Relaxed structures: amorphous Si51B49 oxynitride with 32% N

A learned potential made each cell by melting and quenching, and DFT then relaxed it at 0 K.

A cell of the glass, with its volume free (B19N19O40Si20), relaxed in r2SCAN+rVV10:
98
Lattice="10.9478 0 0 0 10.9478 0 0 0 10.9478" pbc="T T T"
O 8.197 8.954 0.163
O 5.411 1.974 0.454
Si 1.456 1.119 0.579
N 2.073 8.042 0.745
N 1.753 10.407 0.691
B 7.054 4.249 0.839
B 2.396 6.704 0.777
O 6.588 0.024 0.897
B 3.4 5.119 1.045
O 4.395 4.27 1.159
O 2.757 1.82 1.252
Si 7.272 9.572 1.3
O 0.172 1.58 1.44
Si 5.158 2.954 1.709
O 6.108 8.497 1.681
Si 2.344 9.294 1.923
N 2.458 5.807 2.01
N 6.756 3.701 2.132
B 2.745 2.241 2.544
O 3.886 9.534 2.463
O 8.149 9.841 2.622
B 0.275 2.145 2.671
N 4.089 2.534 3.017
Si 5.192 8.707 3.01
O 1.556 2.445 3.214
O 10.053 2.617 3.206
O 1.548 8.84 3.231
B 2.052 5.968 3.294
O 4.607 7.293 3.586
Si 6.986 4.195 3.857
O 6.412 5.749 3.887
B 5.076 6.05 3.896
B 7.674 9.821 3.904
N 0.118 10.663 4.038
O 4.134 5.073 4.173
B 0.696 9.42 4.184
N 6.299 9.35 4.209
Si 4.339 3.445 4.418
N 1.463 6.085 4.5
Si 9.754 3.078 4.733
O 5.917 3.275 4.694
N 8.328 4.1 4.903
O 8.443 10.239 4.925
O 0.068 4.014 5.075
Si 9.924 0.049 5.186
B 0.891 7.089 5.392
N 0.499 8.444 5.353
O 3.355 2.941 5.539
B 0.888 4.971 5.569
N 9.569 1.664 5.663
Si 5.904 9.462 5.873
O 4.442 10.305 5.894
N 0.377 6.131 6.519
B 10.684 8.965 6.514
B 2.648 3.289 6.633
O 1.876 4.442 6.559
Si 8.231 4.603 6.629
O 10.363 10.272 6.619
B 5.122 0.289 6.665
O 8.808 6.13 6.658
O 5.907 8.074 6.723
B 9.992 6.722 6.842
N 6.455 10.745 6.917
O 4.673 1.44 7.191
O 9.284 3.633 7.347
Si 9.513 1.986 7.369
N 10.108 8.032 7.448
O 6.923 4.668 7.624
N 2.632 2.486 7.808
B 3.504 1.371 7.898
O 0.082 1.831 7.874
Si 1.251 5.549 8.075
O 2.801 6.088 8.181
Si 7.116 0.473 8.311
N 8.477 1.257 8.415
Si 5.732 8.091 8.368
O 3.194 0.243 8.611
O 4.596 9.215 8.646
Si 1.188 2.577 8.722
B 3.406 9.849 8.773
O 0.913 4.165 8.893
O 7.079 8.735 9.042
Si 6.235 4.978 9.099
N 5.433 6.582 9.05
Si 10.34 7.731 9.099
O 4.705 4.304 9.161
O 0.453 6.523 9.164
O 2.325 9.112 9.155
Si 3.92 5.756 9.294
O 6.115 0.597 9.58
O 8.879 7.275 9.658
B 8.019 8.294 9.943
O 10.884 8.941 10.031
O 1.33 1.752 10.079
N 7.056 4.61 10.547
Si 1.466 9.137 10.521
N 3.101 5.85 10.804
B 6.061 0.868 10.927

A cell of the glass, with its volume free (B19N19O40Si20), relaxed in r2SCAN+rVV10:
98
Lattice="10.4404 0 0 0 10.4404 0 0 0 10.4404" pbc="T T T"
Si 4.776 3.833 0.077
N 1.239 9.763 0.093
O 5.779 2.568 0.347
B 2.061 2.763 0.479
O 6.883 7.315 0.501
B 2.075 0.452 0.595
B 8.629 0.426 0.663
O 8.538 3.427 0.748
N 3.183 3.653 0.726
N 3.414 6.425 0.69
N 8.779 9.417 0.705
O 5.756 4.955 0.776
O 0.788 3.002 1.001
Si 10.398 9.02 1.106
O 10.366 7.429 1.407
Si 6.55 6.122 1.541
Si 2.815 5.116 1.558
N 9.394 1.125 1.673
Si 9.743 2.8 1.658
O 1.233 5.34 1.726
O 2.725 0.516 1.802
O 8.022 5.784 2.157
Si 0.632 6.548 2.591
O 0.238 9.69 2.58
B 9.898 0.343 2.807
O 5.669 6.37 2.892
O 3.258 4.764 3.086
Si 3.479 0.77 3.23
O 5.112 0.797 3.165
O 1.749 7.562 3.209
N 9.652 3.24 3.336
B 3.786 3.657 3.709
Si 8.494 6.022 3.696
N 10.185 5.654 3.785
N 3.051 2.348 3.922
B 0.115 4.216 3.96
O 3.08 9.829 4.007
O 9.633 0.683 4.076
O 7.176 9.806 4.133
O 7.298 1.941 4.205
O 5.02 3.934 4.246
O 8.423 7.593 4.16
Si 6.259 0.691 4.312
Si 5.589 5.505 4.284
Si 1.973 8.673 4.349
Si 8.905 2.091 4.41
O 1.149 3.705 4.747
N 7.307 5.235 4.684
B 1.948 2.535 4.882
Si 7.755 8.689 5.143
O 4.56 6.414 5.153
O 0.862 9.533 5.232
O 5.558 0.512 5.77
O 1.76 1.643 5.918
N 2.26 7.883 5.874
O 9.263 2.339 5.967
B 7.679 4.926 6.01
O 6.512 8.125 6.017
B 1.571 9.122 6.348
O 8.787 9.176 6.315
Si 3.629 7.016 6.352
N 9.052 4.672 6.504
B 9.695 3.415 6.683
B 2.381 0.902 6.921
O 5.744 2.77 6.888
N 6.668 5.195 7.022
Si 5.191 1.279 7.141
B 5.749 7.948 7.14
O 4.43 8.231 7.109
O 3.411 5.694 7.263
O 3.598 1.32 7.375
B 9.487 5.729 7.366
N 1.835 10.058 7.467
O 0.299 3.336 7.582
N 8.517 6.754 7.593
B 7.147 6.372 7.674
Si 8.95 8.39 7.737
Si 6.047 3.949 7.939
N 0.358 5.747 8.007
B 0.973 4.436 8.06
B 3.42 4.744 8.238
O 6.194 7.214 8.208
N 0.079 8.266 8.338
O 5.919 0.69 8.452
B 0.833 7.027 8.482
O 2.21 4.204 8.604
O 7.91 8.967 8.805
O 7.272 3.526 8.931
N 4.639 4.253 8.858
Si 1.426 9.184 8.905
N 2.103 7.514 9.089
B 6.568 0.357 9.605
N 7.752 1.065 10.142
B 2.816 6.972 10.127
O 2.204 1.561 10.231
Si 7.368 2.703 10.317
O 6.144 9.713 10.346
Si 7.425 8.702 10.355
